Relaxed structures: P42/mnm MgF2(100) on P63/mmc MoS2(0001)

5 cells of MgF2(100) on 8 of MoS2(0001), with [001] along [11-20]; the film is strained by +4.9% and −4.1% in the plane and +0.6% along its normal. The learned potential PET-MAD placed the film on the substrate, for up to three pairs of terminations. DFT then relaxed up to 6 Å on each side of the interface, with the rest of the substrate held and the rest of the film rigid, and the same atoms of each slab alone.

The interface (80 F, 40 Mg, 32 Mo and 64 S atoms), relaxed in r2SCAN+rVV10:
216
Lattice="3.1748 0 0 0 21.9954 0 0 0 56" pbc="T T F"
S 1.586 0.918 6.713
S 3.174 3.667 6.713
S 1.586 6.417 6.713
S 3.174 9.166 6.713
S 1.586 11.916 6.713
S 3.174 14.665 6.713
S 1.586 17.414 6.713
S 3.173 20.164 6.713
Mo 3.173 1.833 8.268
Mo 1.585 4.583 8.268
Mo 3.173 7.332 8.268
Mo 1.585 10.082 8.268
Mo 3.173 12.831 8.268
Mo 1.585 15.58 8.268
Mo 3.173 18.33 8.268
Mo 1.585 21.079 8.268
S 1.585 0.918 9.824
S 3.173 3.668 9.824
S 1.585 6.417 9.824
S 3.173 9.167 9.824
S 1.585 11.916 9.824
S 3.173 14.665 9.824
S 1.585 17.415 9.824
S 3.173 20.164 9.824
S 0 1.833 12.874
S 1.587 4.582 12.874
S 0 7.332 12.874
S 1.587 10.081 12.874
S 0 12.831 12.874
S 1.587 15.58 12.874
S 0 18.329 12.874
S 1.587 21.079 12.874
Mo 1.587 0.916 14.429
Mo 0 3.666 14.429
Mo 1.587 6.415 14.429
Mo 0 9.165 14.429
Mo 1.587 11.914 14.429
Mo 0 14.664 14.429
Mo 1.587 17.413 14.429
Mo 0 20.163 14.429
S 0 1.833 15.985
S 1.587 4.582 15.985
S 0 7.332 15.985
S 1.587 10.081 15.985
S 0 12.831 15.985
S 1.587 15.58 15.985
S 0 18.329 15.985
S 1.587 21.079 15.985
S 1.587 0.916 19.075
S 0 3.666 19.075
S 1.587 6.415 19.075
S 0 9.165 19.075
S 1.587 11.914 19.075
S 0 14.664 19.075
S 1.587 17.413 19.075
S 0 20.163 19.075
Mo 0 1.833 20.631
Mo 1.587 4.582 20.631
Mo 0 7.332 20.631
Mo 1.587 10.081 20.631
Mo 0 12.831 20.631
Mo 1.587 15.58 20.631
Mo 0 18.329 20.631
Mo 1.587 21.079 20.631
S 1.587 0.916 22.186
S 0 3.666 22.186
S 1.587 6.415 22.186
S 0 9.165 22.186
S 1.587 11.914 22.186
S 0 14.664 22.186
S 1.587 17.413 22.186
S 0 20.163 22.186
S 3.158 18.335 25.245
S 0 1.836 25.267
S 1.595 4.591 25.258
S 0 7.332 25.27
S 1.583 10.073 25.259
S 3.158 12.837 25.252
S 1.572 15.577 25.262
S 1.584 21.095 25.258
Mo 1.586 0.926 26.827
Mo 0.008 3.672 26.811
Mo 1.589 6.416 26.824
Mo 3.173 9.166 26.822
Mo 1.572 11.912 26.801
Mo 3.159 14.666 26.819
Mo 1.569 17.418 26.801
Mo 3.169 20.167 26.805
S 3.152 18.335 28.346
S 3.174 1.85 28.377
S 1.6 4.58 28.366
S 3.173 7.334 28.382
S 1.586 10.09 28.369
S 3.153 12.822 28.355
S 1.572 15.591 28.373
S 1.587 21.076 28.37
F 0.465 0.33 31.156
F 0.418 4.773 31.189
F 0.47 9.127 31.159
F 0.553 13.634 31.238
F 0.556 17.918 31.216
Mg 2.015 4.098 32.071
Mg 2.061 8.479 32.061
Mg 2.133 12.918 32.089
Mg 2.135 17.257 32.102
Mg 2.056 21.673 32.055
F 0.457 3.021 32.877
F 0.479 7.423 32.893
F 0.519 11.822 32.869
F 0.525 16.205 32.924
F 0.483 20.614 32.885
F 2.061 0.875 33.571
F 2.055 5.276 33.594
F 2.081 9.679 33.573
F 2.106 14.062 33.631
F 2.094 18.466 33.602
Mg 0.476 1.813 34.411
Mg 0.474 6.216 34.424
Mg 0.496 10.615 34.41
Mg 0.513 15.008 34.448
Mg 0.501 19.413 34.422
F 2.067 2.728 35.273
F 2.068 7.13 35.281
F 2.084 11.532 35.269
F 2.095 15.927 35.291
F 2.083 20.329 35.278
F 0.488 0.526 35.881
F 0.486 4.926 35.888
F 0.491 9.326 35.88
F 0.497 13.722 35.902
F 0.496 18.122 35.886
Mg 2.079 4.018 36.752
Mg 2.079 8.417 36.752
Mg 2.079 12.816 36.752
Mg 2.079 17.215 36.752
Mg 2.079 21.614 36.752
F 0.492 3.122 37.619
F 0.492 7.521 37.619
F 0.492 11.92 37.619
F 0.492 16.32 37.619
F 0.492 20.719 37.619
F 2.079 0.927 38.185
F 2.079 5.326 38.185
F 2.079 9.725 38.185
F 2.079 14.124 38.185
F 2.079 18.523 38.185
Mg 0.491 1.818 39.056
Mg 0.491 6.218 39.056
Mg 0.491 10.617 39.056
Mg 0.491 15.016 39.056
Mg 0.491 19.415 39.056
F 2.079 2.711 39.929
F 2.079 7.11 39.929
F 2.079 11.509 39.929
F 2.079 15.908 39.929
F 2.079 20.308 39.929
F 0.491 0.511 40.491
F 0.491 4.91 40.491
F 0.491 9.309 40.491
F 0.491 13.708 40.491
F 0.491 18.108 40.491
Mg 2.079 4.018 41.364
Mg 2.079 8.417 41.364
Mg 2.079 12.816 41.364
Mg 2.079 17.215 41.364
Mg 2.079 21.614 41.364
F 0.492 3.122 42.231
F 0.492 7.521 42.231
F 0.492 11.92 42.231
F 0.492 16.32 42.231
F 0.492 20.719 42.231
F 2.079 0.927 42.798
F 2.079 5.326 42.798
F 2.079 9.725 42.798
F 2.079 14.124 42.798
F 2.079 18.523 42.798
Mg 0.491 1.818 43.669
Mg 0.491 6.218 43.669
Mg 0.491 10.617 43.669
Mg 0.491 15.016 43.669
Mg 0.491 19.415 43.669
F 2.079 2.722 44.535
F 2.079 7.121 44.535
F 2.079 11.52 44.535
F 2.079 15.919 44.535
F 2.079 20.319 44.535
F 0.492 0.528 45.133
F 0.492 4.927 45.133
F 0.492 9.326 45.133
F 0.492 13.725 45.133
F 0.492 18.124 45.133
Mg 2.079 4.018 45.993
Mg 2.079 8.417 45.993
Mg 2.079 12.816 45.993
Mg 2.079 17.215 45.993
Mg 2.079 21.614 45.993
F 0.492 3.081 46.84
F 0.492 7.48 46.84
F 0.492 11.88 46.84
F 0.492 16.279 46.84
F 0.492 20.678 46.84
F 2.08 0.827 47.523
F 2.08 5.226 47.523
F 2.08 9.625 47.523
F 2.08 14.024 47.523
F 2.08 18.423 47.523
Mg 0.49 1.888 48.357
Mg 0.49 6.287 48.357
Mg 0.49 10.686 48.357
Mg 0.49 15.085 48.357
Mg 0.49 19.484 48.357
F 2.078 2.507 49.28
F 2.078 6.906 49.28
F 2.078 11.305 49.28
F 2.078 15.704 49.28
F 2.078 20.103 49.28

The strained slab of P42/mnm MgF2(100) alone (80 F and 40 Mg atoms), relaxed in r2SCAN+rVV10:
120
Lattice="3.1748 0 0 0 21.9954 0 0 0 32" pbc="T T F"
F 0.489 0.319 6.943
F 0.488 4.72 6.944
F 0.489 9.118 6.943
F 0.489 13.517 6.943
F 0.49 17.917 6.943
Mg 2.075 4.092 7.854
Mg 2.077 8.491 7.853
Mg 2.076 12.889 7.853
Mg 2.077 17.289 7.853
Mg 2.077 21.687 7.853
F 0.489 3.031 8.69
F 0.489 7.43 8.69
F 0.489 11.829 8.69
F 0.49 16.228 8.689
F 0.489 20.627 8.69
F 2.077 0.884 9.371
F 2.076 5.283 9.371
F 2.077 9.682 9.371
F 2.077 14.081 9.371
F 2.077 18.48 9.371
Mg 0.489 1.819 10.211
Mg 0.489 6.218 10.212
Mg 0.489 10.617 10.212
Mg 0.489 15.016 10.211
Mg 0.489 19.415 10.212
F 2.076 2.727 11.076
F 2.076 7.126 11.076
F 2.077 11.525 11.076
F 2.077 15.924 11.076
F 2.077 20.323 11.076
F 0.489 0.526 11.674
F 0.489 4.925 11.674
F 0.489 9.324 11.674
F 0.489 13.723 11.674
F 0.489 18.122 11.674
Mg 2.076 4.021 12.542
Mg 2.076 8.42 12.542
Mg 2.076 12.819 12.542
Mg 2.076 17.218 12.542
Mg 2.076 21.617 12.542
F 0.489 3.125 13.409
F 0.489 7.524 13.409
F 0.489 11.923 13.409
F 0.489 16.322 13.409
F 0.489 20.721 13.409
F 2.076 0.93 13.976
F 2.076 5.329 13.976
F 2.076 9.728 13.976
F 2.076 14.127 13.976
F 2.076 18.526 13.976
Mg 0.488 1.821 14.846
Mg 0.488 6.221 14.846
Mg 0.488 10.62 14.846
Mg 0.488 15.019 14.846
Mg 0.488 19.418 14.846
F 2.076 2.714 15.72
F 2.076 7.113 15.72
F 2.076 11.512 15.72
F 2.076 15.911 15.72
F 2.076 20.31 15.72
F 0.488 0.514 16.281
F 0.488 4.913 16.281
F 0.488 9.312 16.281
F 0.488 13.711 16.281
F 0.488 18.11 16.281
Mg 2.076 4.021 17.154
Mg 2.076 8.42 17.154
Mg 2.076 12.819 17.154
Mg 2.076 17.218 17.154
Mg 2.076 21.617 17.154
F 0.489 3.125 18.022
F 0.489 7.524 18.022
F 0.489 11.923 18.022
F 0.489 16.322 18.022
F 0.489 20.721 18.022
F 2.076 0.93 18.588
F 2.076 5.329 18.588
F 2.076 9.728 18.588
F 2.076 14.127 18.588
F 2.076 18.526 18.588
Mg 0.488 1.821 19.459
Mg 0.488 6.221 19.459
Mg 0.488 10.62 19.459
Mg 0.488 15.019 19.459
Mg 0.488 19.418 19.459
F 2.076 2.725 20.325
F 2.076 7.124 20.325
F 2.076 11.523 20.325
F 2.076 15.922 20.325
F 2.076 20.322 20.325
F 0.489 0.531 20.923
F 0.489 4.93 20.923
F 0.489 9.329 20.923
F 0.489 13.728 20.923
F 0.489 18.127 20.923
Mg 2.076 4.021 21.784
Mg 2.076 8.42 21.784
Mg 2.076 12.819 21.784
Mg 2.076 17.218 21.784
Mg 2.076 21.617 21.784
F 0.489 3.084 22.63
F 0.489 7.483 22.63
F 0.489 11.882 22.63
F 0.489 16.281 22.63
F 0.489 20.681 22.63
F 2.077 0.83 23.314
F 2.077 5.229 23.314
F 2.077 9.628 23.314
F 2.077 14.027 23.314
F 2.077 18.426 23.314
Mg 0.487 1.891 24.147
Mg 0.487 6.29 24.147
Mg 0.487 10.689 24.147
Mg 0.487 15.088 24.147
Mg 0.487 19.487 24.147
F 2.075 2.51 25.071
F 2.075 6.909 25.071
F 2.075 11.308 25.071
F 2.075 15.707 25.071
F 2.075 20.106 25.071
